Relaxed surfaces of Ru2Ti15Ca15O48 (P1)

Miller indices refer to the conventional cell with roughly a = 10.7 Å, b = 10.9 Å, c = 9.3 Å, alpha = 90.0°, beta = 125.1°, gamma = 90.0°. A slab's termination, or an adsorbate's site, needn't be the most stable one. Unless it was free, the lattice is the bulk crystal's, which may come from another functional.

A (010) slab (30 Ca, 96 O, 4 Ru and 30 Ti atoms), relaxed in r2SCAN with the first 64 atoms held:
160
Lattice="9.3311 0 0 2.9818 17.5487 0 0 0 25.481" pbc="T T F"
Ca 9.338 3.322 11.131
Ca 6.163 12.096 11.131
O 4.389 2.958 11.237
O 7.511 7.295 11.231
Ca 3.075 7.732 11.167
O 10.545 11.732 11.237
O 4.336 16.069 11.231
Ca 9.231 16.506 11.167
Ru 0.006 0.004 11.379
Ti 6.218 2.215 11.419
Ti 3.091 4.394 11.417
Ti 9.282 6.588 11.41
Ru 6.163 8.778 11.379
Ti 3.044 10.989 11.419
Ti 9.247 13.168 11.417
Ti 6.107 15.362 11.41
O 7.972 1.459 11.503
O 1.762 5.828 11.493
O 4.798 10.233 11.503
O 7.918 14.602 11.493
Ca 3.083 1.065 11.641
Ca 6.161 5.443 11.643
Ca 9.24 9.839 11.641
Ca 2.987 14.218 11.643
O 5.519 0.753 12.513
O 1.935 3.261 12.472
O 8.634 5.116 12.482
O 4.986 7.634 12.533
O 2.345 9.527 12.513
O 8.091 12.036 12.472
O 5.459 13.89 12.482
O 11.142 16.409 12.533
O 0.896 0.7 12.941
O 6.571 3.3 12.944
O 9.66 7.662 12.949
O 7.052 9.474 12.941
O 3.396 12.074 12.944
O 6.486 16.436 12.949
O 3.959 5.102 12.959
O 10.116 13.876 12.959
Ca 7.752 1.055 13.891
Ca 1.492 5.462 13.864
Ca 4.578 9.83 13.891
Ca 7.648 14.236 13.864
O 3.322 1.428 14.02
O 6.418 5.814 14.025
O 9.479 10.202 14.02
O 3.244 14.589 14.025
Ti 4.68 0.006 14.135
Ti 1.556 2.228 14.148
Ti 7.768 4.408 14.138
Ti 4.626 6.602 14.126
Ti 1.506 8.78 14.135
Ti 7.713 11.002 14.148
Ti 4.593 13.183 14.138
Ti 10.783 15.377 14.126
O 9.073 2.95 14.18
O 2.81 7.343 14.196
O 5.898 11.724 14.18
O 8.967 16.118 14.196
Ca 4.677 3.337 14.358
Ca 7.771 7.713 14.372
Ca 10.833 12.112 14.358
Ca 4.597 16.488 14.372
O 0.687 0.689 7.7
O 6.598 3.079 7.707
O 6.844 9.463 7.7
O 3.424 11.853 7.707
O 3.295 5.377 7.861
O 10.078 7.144 7.867
O 9.451 14.151 7.861
O 6.903 15.918 7.867
O 6.299 5.797 8.349
O 3.218 7.98 8.349
O 3.125 14.571 8.349
O 9.375 16.755 8.349
Ca 7.742 1.076 8.427
O 3.372 1.322 8.352
Ca 4.567 9.85 8.427
O 9.528 10.096 8.352
Ti 1.438 1.951 8.641
Ti 7.549 4.19 8.646
Ru 1.498 5.477 8.602
Ti 7.594 10.726 8.641
Ti 4.375 12.965 8.646
Ru 7.654 14.251 8.602
O 9.079 3.004 8.727
Ti 4.552 6.512 8.727
Ti 10.78 8.672 8.714
O 5.905 11.778 8.727
Ti 10.709 15.287 8.727
Ti 7.605 17.447 8.714
Ca 4.546 3.258 8.829
Ca 7.701 7.584 8.819
Ca 10.703 12.032 8.829
Ca 4.527 16.359 8.819
O 2.175 3.817 9.634
O 8.332 12.591 9.634
O 9.042 5.547 9.653
O 5.328 7.985 9.727
O 5.867 14.321 9.653
O 11.485 16.759 9.727
O 5.773 1.239 9.789
O 2.598 10.013 9.789
O 1.243 1.219 10.266
O 6.893 3.75 10.29
O 4.25 5.591 10.303
O 10.078 8.098 10.316
O 7.4 9.993 10.266
O 3.718 12.524 10.29
O 10.406 14.365 10.303
O 6.903 16.873 10.316
O 5.848 1.211 15.192
O 2.276 3.733 15.176
O 8.933 5.607 15.18
O 5.343 8.1 15.225
O 2.673 9.986 15.192
O 8.433 12.507 15.176
O 5.758 14.382 15.18
O 11.5 16.874 15.225
O 7.005 3.707 15.733
O 10.062 8.096 15.742
O 3.831 12.481 15.733
O 6.887 16.87 15.742
O 1.154 1.262 15.759
O 4.229 5.63 15.772
O 7.31 10.037 15.759
O 10.385 14.404 15.772
Ca 9.286 3.246 16.673
Ca 3.046 7.635 16.671
Ca 6.111 12.02 16.673
Ca 9.202 16.41 16.671
Ti 6.163 2.001 16.82
Ti 2.925 4.306 16.804
Ti 9.246 6.396 16.818
Ti 5.997 8.677 16.832
Ti 2.988 10.776 16.82
Ti 9.082 13.08 16.804
Ti 6.072 15.17 16.818
Ti 12.154 17.452 16.832
O 4.611 3.228 16.862
O 7.691 7.621 16.874
O 10.768 12.002 16.862
O 4.516 16.395 16.874
Ca 3.143 1.157 16.999
Ca 6.217 5.544 16.992
Ca 9.299 9.932 16.999
Ca 3.042 14.319 16.992
O 8.005 1.441 17.108
O 1.754 5.832 17.1
O 4.83 10.216 17.108
O 7.911 14.606 17.1
O 5.35 0.777 17.767
O 2.061 3.116 17.759
O 8.43 5.168 17.757
O 5.138 7.495 17.796
O 2.176 9.552 17.767
O 8.217 11.89 17.759
O 5.255 13.942 17.757
O 11.295 16.269 17.796

A (010) slab (30 Ca, 96 O, 4 Ru and 30 Ti atoms, net moment 1.2 μB), relaxed in r2SCAN with the first 64 atoms held:
160
Lattice="9.3311 0 0 2.9818 17.5487 0 0 0 25.914" pbc="T T F"
Ca 9.338 3.322 11.131
Ca 6.163 12.096 11.131
O 4.389 2.958 11.237
O 7.511 7.295 11.231
Ca 3.075 7.732 11.167
O 10.545 11.732 11.237
O 4.336 16.069 11.231
Ca 9.231 16.506 11.167
Ru 0.006 0.004 11.379
Ti 6.218 2.215 11.419
Ti 3.091 4.394 11.417
Ti 9.282 6.588 11.41
Ru 6.163 8.778 11.379
Ti 3.044 10.989 11.419
Ti 9.247 13.168 11.417
Ti 6.107 15.362 11.41
O 7.972 1.459 11.503
O 1.762 5.828 11.493
O 4.798 10.233 11.503
O 7.918 14.602 11.493
Ca 3.083 1.065 11.641
Ca 6.161 5.443 11.643
Ca 9.24 9.839 11.641
Ca 2.987 14.218 11.643
O 5.519 0.753 12.513
O 1.935 3.261 12.472
O 8.634 5.116 12.482
O 4.986 7.634 12.533
O 2.345 9.527 12.513
O 8.091 12.036 12.472
O 5.459 13.89 12.482
O 11.142 16.409 12.533
O 0.896 0.7 12.941
O 6.571 3.3 12.944
O 9.66 7.662 12.949
O 7.052 9.474 12.941
O 3.396 12.074 12.944
O 6.486 16.436 12.949
O 3.959 5.102 12.959
O 10.116 13.876 12.959
Ca 7.752 1.055 13.891
Ca 1.492 5.462 13.864
Ca 4.578 9.83 13.891
Ca 7.648 14.236 13.864
O 3.322 1.428 14.02
O 6.418 5.814 14.025
O 9.479 10.202 14.02
O 3.244 14.589 14.025
Ti 4.68 0.006 14.135
Ti 1.556 2.228 14.148
Ti 7.768 4.408 14.138
Ti 4.626 6.602 14.126
Ti 1.506 8.78 14.135
Ti 7.713 11.002 14.148
Ti 4.593 13.183 14.138
Ti 10.783 15.377 14.126
O 9.073 2.95 14.18
O 2.81 7.343 14.196
O 5.898 11.724 14.18
O 8.967 16.118 14.196
Ca 4.677 3.337 14.358
Ca 7.771 7.713 14.372
Ca 10.833 12.112 14.358
Ca 4.597 16.488 14.372
O 6.59 3.119 7.642
O 0.716 0.743 7.672
O 6.884 9.507 7.692
O 3.508 11.916 7.694
O 3.299 5.409 7.818
O 10.109 7.169 7.813
O 9.626 14.619 7.754
O 7.344 16.235 7.8
Ca 7.819 1.181 8.219
O 3.322 1.578 8.34
O 6.276 5.822 8.317
O 3.269 8.011 8.3
O 9.559 10.099 8.325
O 3.379 14.626 8.343
Ca 4.605 9.897 8.418
Ti 7.511 4.239 8.63
Ru 1.48 5.512 8.57
Ti 7.644 10.762 8.64
Ti 1.396 2.049 8.656
O 9.027 3.007 8.714
Ca 4.489 3.52 8.743
Ti 4.528 6.574 8.695
Ti 10.795 8.694 8.698
O 5.991 11.812 8.738
Ti 4.494 12.992 8.655
Ru 7.86 14.494 8.669
Ti 4.442 0.182 8.793
Ca 7.726 7.604 8.817
Ti 10.994 15.153 8.787
Ca 10.798 11.945 8.886
Ca 4.592 16.466 8.888
O 8.467 12.67 9.523
O 11.258 16.812 9.541
O 5.918 0.941 9.585
O 2.133 3.858 9.591
O 9.003 5.545 9.568
O 5.972 14.443 9.566
O 5.359 8.033 9.73
O 2.61 10.026 9.734
O 1.234 1.243 10.242
O 6.811 3.719 10.227
O 4.248 5.614 10.249
O 10.075 8.103 10.269
O 7.407 10.005 10.258
O 3.789 12.535 10.274
O 10.563 14.235 10.268
O 6.693 16.987 10.26
O 2.321 3.672 15.089
O 8.855 5.538 15.147
O 5.345 8.102 15.115
O 5.845 1.173 15.16
O 2.634 10.072 15.16
O 8.458 12.505 15.157
O 5.756 14.388 15.151
O 11.524 16.875 15.186
O 4.252 5.517 15.641
O 9.988 8.114 15.631
O 1.174 1.209 15.685
O 6.937 3.626 15.664
O 7.308 10.049 15.694
O 3.848 12.508 15.695
O 10.369 14.456 15.702
O 6.886 16.845 15.693
Ca 9.254 3.382 16.689
Ca 6.146 11.977 16.673
Ca 9.187 16.377 16.669
Ti 6.164 1.984 16.801
Ti 2.908 4.25 16.754
O 7.458 7.572 16.782
Ti 5.846 8.582 16.798
Ti 2.996 10.853 16.785
Ti 9.101 13.014 16.832
Ti 6.055 15.138 16.824
Ti 12.154 17.469 16.811
O 4.637 3.172 16.878
Ca 6.189 5.478 16.944
O 1.681 5.607 16.906
O 10.873 12.248 16.933
O 4.549 16.403 16.898
Ca 3.147 1.11 17.009
Ca 2.986 14.286 17.01
O 8.037 1.449 17.067
Ti 9.16 6.478 17.109
O 4.807 10.23 17.066
O 7.898 14.559 17.104
Ca 2.62 7.647 17.189
Ca 9.188 9.598 17.287
O 5.369 0.722 17.731
O 2.058 3.018 17.681
O 4.899 7.436 17.706
O 8.248 11.802 17.739
O 5.23 13.896 17.723
O 8.273 5.105 17.827
O 2.141 9.779 17.82
O 11.291 16.271 17.752
O 9.804 7.612 18.269

A (110) slab (30 Ca, 96 O, 4 Ru and 30 Ti atoms), relaxed in r2SCAN with the first 67 atoms held:
160
Lattice="9.3311 0 0 -3.1633 13.9972 0 0 0 29.3904" pbc="T T F"
Ca 7.877 3.139 11.853
Ca 0.016 6.599 11.908
Ca 1.626 10.148 11.855
Ca 3.091 13.563 11.889
O 2.908 2.737 12.006
O 5.355 4.012 12.007
O 5.996 9.779 12.033
O -0.896 11.023 12.166
O 0.727 4.382 12.399
Ti 4.723 2.248 12.53
O 3.798 11.352 12.457
Ti 6.277 5.764 12.583
Ti -1.519 9.26 12.565
Ti 0.016 12.754 12.601
O 8.733 0.065 12.705
O 2.488 7.047 12.691
O 4.059 0.414 12.996
O 7.145 7.409 13
O 6.529 1.681 13.083
O 0.273 8.686 13.115
Ca 3.193 4.869 13.238
Ca 1.578 1.326 13.297
Ca 4.678 8.34 13.288
Ca 6.26 11.884 13.273
O 7.575 4.722 13.588
O 1.337 11.744 13.603
O -0.331 2.424 14.113
O 5.121 5.874 14.127
O 2.764 9.408 14.124
O -1.138 12.924 14.146
Ti 7.829 0.918 14.272
O 4.362 2.809 14.339
Ti 0.073 4.398 14.28
Ti 1.623 7.892 14.281
Ti 3.128 11.417 14.338
O 0.426 6.266 14.394
O -1.962 9.781 14.414
O 3.491 13.282 14.393
O 1.827 3.988 14.921
O 4.919 11.043 15.051
Ca 4.772 0.401 15.237
Ca 6.269 3.848 15.315
Ca -1.468 7.39 15.252
Ca 0.018 10.803 15.295
O 9.184 0.029 15.445
O 2.927 7.008 15.442
O 2.294 1.297 15.542
O 5.355 8.262 15.537
O 6.975 1.648 15.821
O 0.715 8.595 15.843
Ru 3.192 2.979 15.976
Ti 4.742 6.53 15.984
Ti 6.268 10.012 16.043
Ti -1.499 13.461 16.031
O -0.626 4.331 16.105
O 2.345 11.236 16.069
O 4.082 4.631 16.415
O -2.117 11.653 16.425
O 6.508 5.928 16.526
O 0.288 12.935 16.501
Ca 0.104 2.157 16.657
Ca 1.607 5.594 16.735
Ca 3.179 9.132 16.672
Ru 4.774 12.764 16.685
O 4.54 1.932 17.038
O -1.731 8.978 17.022
O 2.851 13.604 17.481
O 7.482 1.054 7.721
O 1.142 8.04 7.658
Ca 4.829 12.942 8.522
Ca -0.017 2.226 8.601
Ca 1.783 5.909 8.562
O -1.15 6.759 8.69
Ca 2.968 9.233 8.66
O -0.168 12.371 8.685
O 5.916 5.21 8.829
O 2.115 13.801 8.783
O 0.641 0.127 9.067
Ti 6.43 1.342 9.139
O 3.715 7.171 9.059
Ru 0.038 8.318 9.095
O 2.471 2.811 9.245
O 0.249 4.417 9.324
Ti 7.714 5.023 9.316
O 5.641 9.824 9.285
Ti 1.466 12.056 9.288
O 3.403 11.384 9.37
O 7.272 3.076 9.5
O 1.019 10.103 9.523
Ca 3.079 0.596 9.599
Ca 6.076 7.567 9.604
Ru 4.743 3.896 9.806
Ca -1.542 11.018 9.914
O 7.552 0.426 10.272
O 1.293 7.451 10.268
O 2.776 5.157 10.631
O 5.031 1.732 10.656
O -1.203 8.696 10.672
Ti 4.759 10.535 10.736
O 5.857 12.165 10.676
Ti 0.146 0.074 10.842
Ti 1.705 3.512 10.767
Ti 3.24 7.071 10.847
O 0.428 2.039 10.975
O 3.529 9.039 10.988
O 7.52 5.473 11.057
O 1.223 12.45 11.062
O 4.988 6.758 11.512
O -1.253 13.714 11.492
O 1.974 3.182 17.546
O -0.351 6.666 17.565
O 5.097 9.939 17.582
Ti 1.649 12.086 17.637
Ti 6.425 1.659 17.667
Ti 7.884 5.12 17.663
Ti 0.178 8.639 17.688
O 1.259 0.031 17.784
O 6.668 3.539 17.844
O 4.304 6.976 17.789
O 0.42 10.542 17.857
O 8.096 1.235 18.318
O 1.829 8.2 18.338
Ca 3.124 0.986 18.608
Ca 6.197 7.954 18.607
Ca 4.74 4.757 18.715
Ca -1.503 11.74 18.729
O -0.155 4.301 18.901
O 2.93 11.259 18.873
O 5.35 12.457 19.066
Ti 1.619 3.656 19.236
O 2.251 5.466 19.214
Ti 4.695 10.627 19.185
O 0.744 12.896 19.224
O 6.934 5.859 19.258
O 5.706 1.552 19.559
O -0.548 8.583 19.577
Ti 0.132 0.261 19.735
O 3.431 3.053 19.838
Ti 3.201 7.248 19.791
O 0.916 2.058 19.872
O 3.99 9.067 19.897
O 6.497 10.072 19.864
Ca 0.156 6.41 20.13
Ca 3.262 13.387 20.065
Ca 7.891 2.891 20.308
Ca 1.646 9.893 20.323
O -1.586 13.338 20.446
O 4.648 6.344 20.499
O 8.195 0.577 20.911
Ti 4.713 2.32 20.86
Ti -1.545 9.338 20.873
O 1.936 7.613 20.958
Ti 6.576 5.846 21.085
Ti 0.347 12.852 21.056
O 5.764 3.773 21.194
O -0.483 10.801 21.181
O 1.866 12.054 21.426
O 4.011 0.653 21.453
O 8.095 5.048 21.458
O 7.108 7.653 21.452
